Relaxed crystal structures

Ba2CdAsP (Cmc21), relaxed in r2SCAN+rVV10:
{"group": "Cmc2_1", "cell": {"a": 4.523, "b": 17.112, "c": 8.079}, "sites": [["Ba", "4a", 0, 0.0414, 0], ["Ba", "4a", 0, 0.2073, 0.3437], ["Cd", "4a", 0, 0.4043, 0.149], ["As", "4a", 0, 0.4391, 0.8019], ["P", "4a", 0, 0.1701, 0.7258]]}

CdP (Pbca), relaxed in r2SCAN+rVV10:
{"group": "Pbca", "cell": {"a": 5.768, "b": 7.566, "c": 7.783}, "sites": [["Cd", "8c", 0.4576, 0.1327, 0.8603], ["P", "8c", 0.1263, 0.0597, 0.0893]]}

Cd2AsP (P212121), relaxed in r2SCAN+rVV10:
{"group": "P2_12_12_1", "cell": {"a": 5.885, "b": 7.694, "c": 7.909}, "sites": [["Cd", "4a", 0.4665, 0.1279, 0.8625], ["Cd", "4a", 0.5526, 0.8649, 0.1402], ["As", "4a", 0.1327, 0.06, 0.0902], ["P", "4a", 0.8718, 0.9355, 0.9045]]}

Cd2AsP (P21/c), relaxed in r2SCAN+rVV10:
{"group": "P2_1/c", "cell": {"a": 5.89, "b": 7.69, "c": 7.904, "beta": 90.39}, "sites": [["Cd", "4e", 0.4573, 0.1389, 0.8546], ["Cd", "4e", 0.0499, 0.8727, 0.3658], ["As", "4e", 0.1382, 0.0672, 0.0948], ["P", "4e", 0.3774, 0.943, 0.5899]]}

Cd2AsP (P21/c), relaxed in HSEsol:
{"group": "P2_1/c", "cell": {"a": 5.839, "b": 7.65, "c": 7.863, "beta": 90.57}, "sites": [["Cd", "4e", 0.4572, 0.1374, 0.8562], ["Cd", "4e", 0.0489, 0.8734, 0.3663], ["As", "4e", 0.1376, 0.0671, 0.0956], ["P", "4e", 0.378, 0.9424, 0.5903]]}
